Relaxed surfaces of Y2SiO5 (C2/c)

Miller indices refer to the conventional cell with roughly a = 14.4 Å, b = 6.7 Å, c = 10.4 Å, beta = 122.2°. A slab's termination, or an adsorbate's site, needn't be the most stable one. Unless it was free, the lattice is the bulk crystal's, which may come from another functional.

A (021) slab (80 O, 16 Si and 32 Y atoms), relaxed in r2SCAN:
128
Lattice="9.5889 0 0 2.4979 14.2132 0 0 0 28.3529" pbc="T T F"
O 6.761 0.528 8.233
O 1.284 4.476 8.196
O 2.286 7.573 8.487
Y 5.623 2.388 8.675
O 7.862 2.883 8.756
O 4.984 6.866 8.872
O 3.652 3.251 8.969
O 2.996 13.361 8.968
O 1.426 1.813 9.091
Si 1.99 3.361 9.078
O 8.401 12.315 9.11
Y 7.022 7.432 9.3
O 6.904 9.568 9.265
Y 8.903 0.945 9.395
O 8.204 5.518 9.39
Si 3.632 7.612 9.363
Si 8.651 13.831 9.445
Y 3.163 11.268 9.521
Y 10.511 6.261 9.574
Y 8.856 10.286 9.702
Y 4.991 14.022 9.698
O 3.977 9.168 9.782
O 4.758 0.498 9.856
Si 7.742 4.058 9.872
O 9.152 8.099 9.99
O 5.112 11.909 9.972
O 6.112 3.904 10.193
O 1.852 4.037 10.594
O 3.167 6.705 10.715
O 10.865 11.022 10.674
O 9.693 14.192 10.659
Y 4.043 4.574 11.034
Y 5.676 10.042 11.044
O 8.437 3.615 11.274
O 6.605 7.836 11.42
O 9.623 0.698 11.547
O 8.131 10.298 11.779
O 2.605 0.145 11.881
O 10.151 6.34 11.938
O 3.502 10.787 11.964
Si 1.883 10.554 12.124
Y 4.776 0.694 12.352
O 4.571 2.861 12.383
O 5.729 5.492 12.388
Y 8.911 8.082 12.39
Y 10.277 4.214 12.466
O 11.016 9.055 12.47
Si 1.271 0.771 12.602
Si 6.024 7.036 12.729
O 8.248 12.885 12.652
Y 2.537 7.101 12.833
Y 10.455 13.789 12.763
Y 6.732 3.538 12.855
O 2.808 4.925 13.018
O 6.106 11.207 13.017
Si 7.731 11.382 12.959
O 1.601 2.239 13.157
O 4.675 7.789 13.227
O 6.749 1.346 13.27
O 11.112 11.609 13.33
O 7.225 7.273 13.796
O 3.234 14.003 13.812
O 8.577 4.184 13.991
Y 4.058 11.792 14.016
Y 3.292 3.254 14.337
O 8.363 10.862 14.361
O 4.116 1.042 14.54
O 9.715 7.772 14.557
O 5.828 3.436 15.023
O 2.675 7.256 15.125
O 10.191 13.7 15.083
O 5.749 12.807 15.196
O 1.245 3.839 15.336
O 4.543 10.121 15.335
Si 9.209 3.664 15.394
Y 4.814 7.944 15.52
Y 10.207 11.507 15.498
Y 6.484 1.257 15.59
Si 10.916 8.01 15.624
O 8.692 2.16 15.7
Si 3.581 0.061 15.751
O 5.924 5.99 15.883
Y 6.663 10.832 15.887
Y 0.077 0.139 16.001
Y 8.029 6.964 15.963
O 11.211 9.553 15.965
O 2.78 12.184 15.97
Si 5.468 4.491 16.229
O 3.848 4.258 16.389
O 6.789 8.705 16.415
O 2.248 0.687 16.472
O 8.808 4.747 16.573
O 4.818 0.134 16.806
O 10.335 7.209 16.933
O 8.503 11.43 17.079
Y 1.675 5.004 17.309
Y 3.308 10.472 17.318
O 4.184 8.341 17.638
O 7.247 0.854 17.694
O 6.075 4.023 17.679
O 5.498 11.009 17.759
O 10.827 11.142 18.16
O 2.239 3.137 18.381
O 7.788 6.947 18.363
O 0.095 0.334 18.497
Si 9.197 10.987 18.481
O 3.374 5.877 18.571
Y 2.359 1.023 18.655
Y 8.084 4.76 18.651
Y 4.188 3.778 18.832
Y 6.429 8.785 18.779
Si 8.289 1.215 18.908
Si 3.719 7.434 18.99
O 8.736 9.528 18.963
Y 8.037 14.1 18.957
O 10.035 5.477 19.087
Y 9.918 7.614 19.052
O 8.538 2.731 19.243
Si 5.361 11.685 19.275
O 5.924 13.232 19.262
O 4.355 1.684 19.385
O 3.698 11.795 19.384
O 2.367 8.179 19.481
O 9.078 12.163 19.597
Y 11.316 12.657 19.678
O 5.064 7.472 19.866
O 7.68 0.304 20.12
O 6.067 10.57 20.157

A (101) slab (80 O, 16 Si and 32 Y atoms), relaxed in r2SCAN with the first 60 atoms held:
128
Lattice="6.739 0 0 0 21.8474 0 0 0 27.1728" pbc="T T F"
O 0.459 5.235 11.328
O 2.91 16.159 11.328
O 5.751 7.471 11.423
O 4.358 18.395 11.423
O 4.013 0.923 11.635
O 6.096 11.846 11.635
O 1.437 9.844 11.778
O 1.932 20.768 11.778
Y 5.908 9.675 11.994
Y 4.201 20.598 11.994
Y 1.721 1.26 12.141
Y 5.018 2.828 12.118
Si 2.759 8.909 12.065
Y 1.648 12.184 12.141
Y 5.091 13.752 12.118
Si 0.611 19.833 12.065
Si 6.128 6.103 12.194
Si 3.98 17.027 12.194
Y 2.538 5.338 12.265
Y 0.831 16.261 12.265
O 4.807 5.168 12.481
O 5.302 16.092 12.481
O 2.726 3.166 12.624
O 0.643 14.09 12.624
O 2.381 7.541 12.836
O 0.988 18.465 12.836
O 3.829 9.777 12.931
O 6.28 20.701 12.931
O 6.724 2.082 13.478
O 3.384 13.006 13.478
O 6.724 6.329 13.695
O 3.384 17.253 13.695
O 6.28 9.558 14.241
O 3.829 20.482 14.241
O 2.381 0.87 14.336
O 0.988 11.794 14.336
O 2.726 5.245 14.549
O 0.643 16.169 14.549
O 4.807 3.243 14.692
O 5.302 14.167 14.692
Y 2.538 3.074 14.908
Y 0.831 13.997 14.908
Si 6.128 2.308 14.979
Y 1.721 7.151 15.032
Si 3.98 13.232 14.979
Y 1.648 18.075 15.032
Y 5.018 5.583 15.055
Si 0.611 10.426 15.108
Y 5.091 16.507 15.055
Si 2.759 21.35 15.108
Y 4.201 9.66 15.179
Y 5.908 20.584 15.179
O 1.932 9.491 15.395
O 1.437 20.415 15.395
O 4.013 7.489 15.537
O 6.096 18.412 15.537
O 5.751 0.94 15.75
O 0.459 3.176 15.845
O 4.358 11.864 15.75
O 2.91 14.1 15.845
O 2.977 4.657 7.904
O 0.392 15.581 7.904
O 6.238 0.654 8.472
O 3.871 11.577 8.472
O 0.697 3.124 8.711
O 2.672 14.048 8.711
O 5.405 5.539 8.846
O 0.664 7.545 8.786
O 4.704 16.462 8.846
O 2.706 18.469 8.786
Y 1.075 5.216 8.971
Y 2.294 16.14 8.971
Si 4.007 4.705 9.126
Si 6.102 15.628 9.126
Si 0.539 1.643 9.24
Si 2.83 12.567 9.24
Y 5.268 7.659 9.343
Y 4.84 18.583 9.343
O 1.999 0.818 9.397
Y 4.31 1.076 9.429
Y 1.519 9.422 9.39
O 1.37 11.741 9.397
Y 5.799 12 9.429
Y 1.851 20.345 9.39
O 6.105 9.757 9.732
O 4.004 20.681 9.732
O 4.348 3.27 9.888
O 5.76 14.194 9.888
O 3.109 5.644 10.178
O 0.26 16.567 10.178
O 3.331 8.707 10.526
O 0.038 19.63 10.526
O 6.694 1.697 10.808
O 3.414 12.62 10.808
O 6.694 6.715 16.365
O 3.414 17.639 16.365
O 0.038 10.629 16.646
O 3.331 21.552 16.646
O 3.109 2.768 16.995
O 0.26 13.692 16.995
O 4.348 5.141 17.285
O 5.76 16.065 17.285
O 4.004 9.578 17.441
O 6.105 20.502 17.441
Y 4.31 7.335 17.744
Y 5.799 18.259 17.744
Y 5.268 0.752 17.829
O 1.999 7.594 17.776
Y 1.851 9.914 17.783
Y 4.84 11.676 17.829
O 1.37 18.518 17.776
Y 1.519 20.837 17.783
Si 0.539 6.768 17.933
Si 2.83 17.692 17.933
Si 4.007 3.707 18.047
Si 6.102 14.63 18.047
Y 1.075 3.196 18.202
Y 2.294 14.119 18.202
O 5.405 2.873 18.327
O 4.704 13.797 18.327
O 0.664 0.866 18.387
O 2.706 11.79 18.387
O 0.697 5.288 18.462
O 2.672 16.211 18.462
O 6.238 7.758 18.701
O 3.871 18.681 18.701
O 2.977 3.755 19.268
O 0.392 14.678 19.268

A (110) slab (40 O, 8 Si and 16 Y atoms), relaxed in r2SCAN with the first 24 atoms held:
64
Lattice="7.9635 0 0 -2.9296 9.1304 0 0 0 26.0666" pbc="T T F"
O 5.589 2.687 10.751
Y 3.761 1.582 11.31
Si 0.604 0.173 11.429
O 3.459 5.927 11.448
Y -0.523 3.493 11.646
Y -0.378 6.896 11.743
O 1.518 8.298 12.045
O 1.028 5.089 12.15
O 0.554 1.576 12.252
O 3.218 3.513 12.516
Si 2.604 5.023 12.498
O -2.216 8.071 12.49
O 4.155 1.204 13.55
O -1.305 5.776 13.576
Si 1.839 8.824 13.569
O 6.819 3.141 13.814
O 3.415 8.758 13.917
O 2.925 5.549 14.022
Y 4.821 6.95 14.324
Y -0.068 1.223 14.42
Si -1.195 4.543 14.638
O 0.984 7.92 14.618
Y 3.612 3.134 14.757
O 1.784 2.03 15.315
O 4.101 8.967 7.527
O -1.581 7.33 7.729
O 1.511 4.311 7.85
Si 4.843 7.665 7.939
O 1.7 1.537 7.957
O 5.939 3.812 8.203
Y -0.329 5.205 8.541
Y -0.147 8.927 8.58
Si 1.68 2.961 8.713
O 4.04 6.548 8.722
Y 6.467 1.733 8.837
O 4.668 0.482 9.359
O 0.269 3.008 9.622
O 0.662 6.999 9.564
O 2.956 3.029 9.736
Y 4.615 4.538 9.797
Y 2.665 7.667 10.216
O 7.36 0.026 10.354
O 2.06 0.059 10.649
O -1.362 5.334 10.552
O 5.313 4.657 15.417
O -2.159 8.513 15.515
O 0.013 4.69 15.713
Y 1.778 6.179 15.851
Y 2.757 0.179 16.27
O 4.417 1.687 16.331
O 7.103 1.708 16.445
O 3.781 6.848 16.502
O 2.705 4.234 16.708
Y 0.905 2.984 17.23
O 0.403 7.299 17.344
Si 5.693 1.755 17.353
Y 4.59 4.92 17.487
Y 4.773 8.642 17.526
O 1.434 0.904 17.864
O 5.673 3.179 18.11
Si -0.4 6.182 18.127
O 5.862 0.405 18.217
O -1.939 6.517 18.337
O 0.342 4.879 18.54

A (111) slab (60 O, 12 Si and 24 Y atoms), relaxed in r2SCAN with the first 32 atoms held:
96
Lattice="7.9635 0 0 2.1825 12.2211 0 0 0 27.9117" pbc="T T F"
Si 1.735 1.03 12.102
O 3.968 11.625 12.058
Y 4.675 3.058 12.398
O 1.596 7.292 12.426
O 6.686 3.96 12.546
O 0.296 1.491 12.75
Y 7.664 5.918 12.839
O 9.267 9.802 12.762
O 2.991 1.614 12.933
O 5.826 7.308 12.926
Y 8.724 12.075 12.886
O 3.537 4.927 13.049
Si 1.917 8.488 13.508
Y 5.044 10.239 13.514
O 3.493 8.598 13.844
O 6.896 11.377 13.909
O 5.667 1.753 14.003
O 1.106 4.532 14.068
Y 7.519 2.891 14.397
Si 2.682 4.642 14.404
O 9.026 8.203 14.863
Y 3.839 1.056 15.025
O 6.737 5.822 14.985
O 9.572 11.516 14.979
O 3.296 3.329 15.15
Y 4.899 7.212 15.073
O 4.304 11.639 15.162
O 5.877 9.17 15.366
O 3.003 5.839 15.485
Y 7.888 10.072 15.514
Si 2.865 12.1 15.809
O 0.632 1.505 15.854
O 6.975 7.105 7.765
O 4.191 3.034 7.981
O 3.644 12.124 8.299
Y 9.67 11.302 8.397
Y 2.436 1.974 8.64
O 5.397 9.126 8.616
O 8.061 9.467 8.614
O 0.913 3.52 8.705
O 3.973 5.62 8.665
Y 3.642 7.7 8.682
Si 6.848 8.404 8.66
O 6.526 0.93 8.774
Y 8.059 5.521 8.877
Si 4.63 4.167 9.02
O 6.222 4.298 9.387
O 1.715 7.088 9.492
O 2.792 9.722 9.513
O 4.003 0.315 9.646
Y 4.683 10.93 9.891
Si 5.561 0.499 9.994
O 6.931 7.717 10.355
O 3.843 3.797 10.458
O 1.592 1.651 10.622
Y 7.667 2.95 10.612
Y 9.033 8.977 10.648
O 8.488 11.341 10.581
O 4.279 7.355 10.764
O 8.587 5.022 11.008
Y 2.731 5.678 11.035
O 5.828 1.546 11.214
Si 5.614 7.952 11.424
O 5.611 9.559 11.497
O 6.952 3.572 16.415
Si 6.949 5.179 16.487
O 6.735 11.584 16.698
Y 1.868 7.452 16.876
O 3.976 8.109 16.904
O 8.284 5.775 17.148
O 4.075 1.79 17.331
Y 3.53 4.153 17.264
Y 4.896 10.18 17.3
O 3.007 11.48 17.29
O 8.72 9.333 17.453
O 5.632 5.414 17.557
Si 4.819 0.411 17.918
Y 7.88 2.2 18.02
O 6.378 0.594 18.266
O 1.807 3.409 18.399
O 2.884 6.042 18.419
O 6.341 8.833 18.525
Si 7.933 8.964 18.892
Y 4.504 7.609 19.034
O 6.038 12.2 19.138
Y 8.921 5.43 19.229
O 8.59 7.51 19.246
O 3.686 9.611 19.206
O 4.502 3.663 19.298
O 7.166 4.004 19.296
Si 5.715 4.726 19.252
Y 2.164 11.156 19.271
Y 2.893 1.828 19.515
O 0.955 1.006 19.613
O 8.372 10.097 19.93
O 5.588 6.026 20.146
